Relaxed crystal structures

Cu3AsTe4 (I-42m), relaxed in PBEsol:
{"group": "I-42m", "cell": {"a": 5.94, "c": 11.718}, "sites": [["Cu", "2a", 0, 0, 0], ["Cu", "4d", 0, 0.5, 0.25], ["As", "2b", 0, 0, 0.5], ["Te", "8i", 0.238, 0.238, 0.1326]]}
